Relaxed structures from a DFT study of interstitial H in amorphous Ga-Zn oxide (Ga:Zn = 5:1)

They can include metastable forms and reference structures, such as a clean host or a free molecule. Learned potentials proposed many of the starting structures, and made any amorphous part.

A periodic cell (Ga60HO102Zn12, charge -1), relaxed in r2SCAN:
175
Lattice="12.7802 0 0 0 12.7802 0 0 0 12.7802" pbc="T T T"
O 9.982 12.442 0.142
O 0.381 9.851 0.279
Ga 9.201 10.719 0.293
O 3.041 1.476 0.444
Ga 0.527 8.003 0.422
Ga 5.062 8.492 0.463
O 5.78 12.639 0.534
O 0.691 2.417 0.638
O 10.996 4.584 0.558
Zn 8.281 7.332 0.631
Ga 1.246 11.399 0.582
O 6.82 4.056 0.813
O 2.619 4.74 0.829
Ga 3.969 12.765 0.796
Ga 11.752 2.893 0.879
O 9.459 9.048 0.973
O 8.275 1.467 1.164
Ga 5.731 5.487 1.251
O 4.557 6.959 1.26
O 1.994 7.641 1.439
Zn 2.358 2.949 1.555
O 12.005 7.321 1.575
O 8.206 11.608 1.805
Ga 9.58 0.232 2.023
O 11.053 1.533 2.025
Ga 7.554 2.949 2.043
Ga 3.103 6.069 2.015
O 5.301 9.467 2.035
Ga 6.691 0.082 2.117
Ga 11.384 5.559 2.237
O 7.097 6.526 2.158
Ga 10.476 8.216 2.206
O 1.105 12.308 2.172
O 9.689 6.51 2.29
O 12.263 3.895 2.546
O 10.91 11.702 2.576
O 3.874 12.231 2.569
Ga 12.268 0.182 2.652
O 4.59 4.921 2.674
O 6.229 1.841 2.775
O 8.803 3.952 2.939
Ga 4.278 10.516 3.144
Zn 6.23 8.049 3.179
Ga 1.805 8.262 3.165
Ga 8.348 5.751 3.437
Zn 2.416 0.365 3.521
O 2.187 2.415 3.481
O 2.617 9.839 3.547
Zn 7.859 10.664 3.58
O 9.019 1.024 3.678
Zn 10.066 2.67 3.679
O 2.356 6.529 3.705
O 6.43 11.959 3.719
Ga 0.239 2.919 3.922
O 10.52 8.963 3.903
O 7.801 8.841 3.96
O 11.612 6.05 4.113
O 12.596 1.144 4.176
O 0.389 8.775 4.154
Ga 10.774 10.825 4.218
Ga 5.23 5.268 4.367
Ga 5.632 1.965 4.52
O 5.059 7.148 4.517
O 7.016 5.072 4.706
O 4.668 3.496 4.885
Ga 11.979 7.683 4.945
O 4.94 10.134 4.889
O 12.316 11.363 4.928
O 11.201 3.383 5.04
Zn 1.271 10.399 5.032
O 9.203 11.322 4.988
O 4.522 0.597 5.073
Ga 2.809 3.356 5.099
O 1.059 4.135 5.068
O 8.938 6.588 5.111
Ga 9.052 8.44 5.309
O 1.847 12.406 5.305
Ga 8.557 0.416 5.354
O 7.165 1.98 5.55
Ga 2.12 6.345 5.538
Ga 5.58 11.839 5.482
Ga 12.189 4.993 5.597
Ga 4.546 8.475 5.721
Ga 12.768 0.15 5.849
O 0.382 6.577 6.072
O 2.741 8.017 6.137
O 3.242 5.048 6.245
Ga 7.897 5.639 6.341
O 10.836 8.239 6.295
O 7.208 12.252 6.346
Ga 3.153 0.233 6.483
O 9.834 1.085 6.536
O 2.725 2.116 6.455
O 12.668 1.823 6.729
Ga 10.94 2.706 6.806
O 8.235 9.256 6.805
Ga 7.273 3.036 7.012
O 8.796 4.15 7.063
O 1.039 10.062 7.062
O 4.462 11.824 7.082
O 11.668 4.454 7.329
O 6.187 4.583 7.271
O 5.234 8.307 7.327
Ga 8.042 10.999 7.362
O 11.86 12.238 7.447
H 3.815 2.401 7.664
Ga 4.353 4.596 7.661
Ga 1.817 8.532 7.679
Ga 1.356 2.151 7.786
O 7.591 6.796 7.81
O 1.955 0.31 8
Ga 6.874 8.584 8.01
Ga 11.322 8.041 8.05
Ga 12.542 10.758 8.21
Ga 10.399 0.32 8.27
O 4.264 2.893 8.383
O 0.318 7.736 8.515
O 6.627 10.46 8.509
O 10.533 2.25 8.626
O 7.689 2.267 8.607
O 9.21 11.652 8.636
Ga 5.121 11.505 8.8
O 11.129 9.683 8.857
Ga 11.631 5.22 9
O 4.562 5.788 9.043
Ga 6.386 5.965 8.957
O 10.525 6.68 8.972
Zn 8.901 3.76 9.136
O 2.669 8.107 9.241
O 5.376 0.339 9.63
O 3.477 10.971 9.604
Ga 2.052 12.18 9.587
Ga 1.424 3.576 9.708
O 0.559 5.26 9.712
O 8.431 8.778 9.755
O 0.647 11.002 9.827
Ga 6.754 1.487 9.919
O 5.986 7.812 9.862
Ga 9.589 10.301 9.962
O 11.081 0.356 10.098
O 7.527 5.082 10.064
Zn 8.949 6.903 10.098
Ga 1.279 6.988 10.085
O 10.602 4.231 10.242
Ga 4.131 7.407 10.153
Zn 4.032 1.997 10.299
Ga 11.322 2.253 10.339
O 2.546 0.74 10.706
O 0.309 2.451 10.7
O 5.782 2.673 10.928
O 2.819 3.487 10.923
Ga 6.948 9.18 10.955
O 7.947 0.656 11.054
O 2.8 6.38 11.061
Zn 12.594 9.681 11.05
O 5.687 10.614 11.063
Ga 3.874 10.425 11.312
O 0.248 7.803 11.394
O 10.845 10.518 11.369
O 8.226 10.617 11.508
Ga 6.698 4.098 11.622
O 8.509 3.396 11.71
Zn 6.782 12.053 11.731
Ga 11.372 12.309 11.683
O 3.955 8.667 11.76
Ga 9.827 4.718 11.947
Ga 3.412 4.896 11.922
O 9.147 6.401 11.939
Ga 1.413 1.466 12.008
O 10.759 2.091 12.133
O 5.241 5.251 12.1
Ga 8.956 1.619 12.222
O 0.318 12.609 12.27
O 6.777 8.308 12.582
O 3.039 11.327 12.723

A periodic cell (Ga60HO102Zn12, charge -1), relaxed in HSE06:
175
Lattice="12.7802 0 0 0 12.7802 0 0 0 12.7802" pbc="T T T"
O 9.998 12.423 0.159
O 0.401 9.844 0.271
Ga 9.195 10.722 0.313
O 3.027 1.456 0.446
Ga 0.518 7.998 0.42
Ga 5.069 8.484 0.454
O 0.685 2.417 0.628
O 11 4.579 0.559
Zn 8.286 7.342 0.626
Ga 1.249 11.399 0.573
O 5.778 12.65 0.553
O 6.801 4.049 0.82
O 2.63 4.741 0.827
Ga 3.967 12.759 0.803
Ga 11.751 2.89 0.879
O 9.465 9.054 0.987
O 8.289 1.477 1.168
O 4.549 6.955 1.24
Ga 5.726 5.488 1.252
O 1.972 7.625 1.447
Zn 2.356 2.945 1.54
O 11.995 7.319 1.572
O 8.206 11.621 1.81
Ga 9.582 0.237 2.028
O 11.059 1.528 2.024
Ga 7.55 2.95 2.042
Ga 3.102 6.071 2.009
O 5.281 9.453 2.032
Ga 6.69 0.083 2.132
Ga 11.381 5.556 2.236
O 7.096 6.527 2.154
Ga 10.472 8.209 2.216
O 1.091 12.3 2.16
O 9.689 6.507 2.297
O 12.252 3.888 2.549
O 10.907 11.707 2.591
O 3.858 12.21 2.568
Ga 12.263 0.177 2.654
O 4.59 4.941 2.673
O 6.246 1.837 2.791
O 8.79 3.953 2.943
Ga 4.258 10.498 3.139
Zn 6.231 8.052 3.186
Ga 1.79 8.244 3.169
Ga 8.341 5.751 3.436
Zn 2.4 0.357 3.513
O 2.183 2.413 3.474
O 2.605 9.815 3.551
Zn 7.87 10.676 3.593
O 9.023 1.023 3.686
Zn 10.059 2.677 3.682
O 2.361 6.523 3.704
O 6.429 11.955 3.72
Ga 0.245 2.911 3.913
O 10.514 8.964 3.906
O 7.797 8.852 3.969
O 11.603 6.035 4.115
O 12.611 1.136 4.17
O 0.376 8.751 4.156
Ga 10.78 10.819 4.221
Ga 5.224 5.271 4.364
Ga 5.639 1.968 4.531
O 5.063 7.149 4.532
O 7.006 5.078 4.702
O 4.66 3.496 4.861
O 4.922 10.138 4.879
O 12.318 11.358 4.931
O 11.208 3.365 5.045
Ga 11.97 7.662 4.95
Zn 1.262 10.382 5.034
O 9.216 11.324 4.989
O 4.533 0.598 5.071
Ga 2.81 3.344 5.095
O 1.061 4.124 5.059
O 8.912 6.594 5.108
Ga 9.041 8.439 5.313
O 1.853 12.4 5.305
Ga 8.568 0.412 5.362
Ga 2.115 6.329 5.533
Ga 5.582 11.837 5.473
O 7.16 1.975 5.572
Ga 12.19 4.974 5.592
Ga 4.525 8.481 5.713
Ga 0.004 0.14 5.845
O 0.378 6.555 6.06
O 2.731 7.997 6.138
O 3.241 5.04 6.242
Ga 7.872 5.646 6.337
O 10.829 8.22 6.294
O 7.217 12.233 6.335
Ga 3.162 0.232 6.473
O 9.841 1.077 6.545
O 2.739 2.113 6.454
O 12.69 1.807 6.722
Ga 10.975 2.68 6.809
O 8.222 9.26 6.808
Ga 7.275 3.044 7.02
O 8.775 4.176 7.073
O 1.037 10.044 7.062
O 4.473 11.832 7.075
O 11.669 4.441 7.325
O 6.178 4.576 7.264
O 5.192 8.385 7.327
Ga 8.043 10.998 7.375
O 11.878 12.237 7.451
H 3.803 2.422 7.662
Ga 4.355 4.607 7.66
Ga 1.814 8.518 7.676
Ga 1.371 2.139 7.786
O 7.539 6.815 7.783
O 1.973 0.306 7.995
Ga 11.328 8.035 8.044
Ga 6.838 8.598 7.993
Ga 12.552 10.754 8.208
Ga 10.415 0.312 8.271
O 4.241 2.913 8.384
O 0.32 7.715 8.504
O 6.634 10.469 8.526
O 10.558 2.236 8.62
O 7.691 2.286 8.618
O 9.226 11.642 8.634
O 11.141 9.677 8.844
Ga 5.128 11.52 8.787
Ga 11.632 5.21 8.992
O 4.567 5.816 9.023
Ga 6.387 5.988 8.973
O 10.531 6.673 8.962
Zn 8.891 3.792 9.128
O 2.656 8.11 9.241
O 5.39 0.349 9.614
O 3.499 10.987 9.613
Ga 2.066 12.183 9.581
Ga 1.419 3.571 9.719
O 0.554 5.254 9.708
O 5.985 7.833 9.85
O 8.449 8.788 9.781
O 0.669 10.997 9.814
Ga 6.76 1.494 9.921
Ga 9.604 10.301 9.964
O 11.074 0.354 10.108
O 7.519 5.097 10.071
Zn 8.988 6.933 10.122
Ga 1.277 6.981 10.084
Ga 4.126 7.425 10.14
O 10.594 4.228 10.234
Zn 4.032 2.013 10.295
Ga 11.321 2.245 10.339
O 2.538 0.752 10.694
O 0.302 2.45 10.704
O 5.787 2.677 10.925
O 2.82 3.502 10.921
O 2.808 6.384 11.047
Ga 6.956 9.197 10.954
Zn 12.613 9.684 11.05
O 7.942 0.674 11.07
O 5.701 10.623 11.089
Ga 3.891 10.434 11.315
O 0.254 7.798 11.394
O 10.862 10.518 11.353
O 8.237 10.625 11.524
Ga 6.692 4.102 11.625
O 8.502 3.419 11.728
O 3.97 8.676 11.75
Ga 11.367 12.304 11.686
Zn 6.794 12.06 11.755
Ga 9.837 4.718 11.946
Ga 3.413 4.907 11.919
O 9.168 6.401 11.947
Ga 1.405 1.455 12.005
O 10.745 2.1 12.13
O 5.241 5.246 12.103
Ga 8.947 1.647 12.226
O 0.316 12.601 12.262
O 6.779 8.309 12.571
O 3.041 11.332 12.716
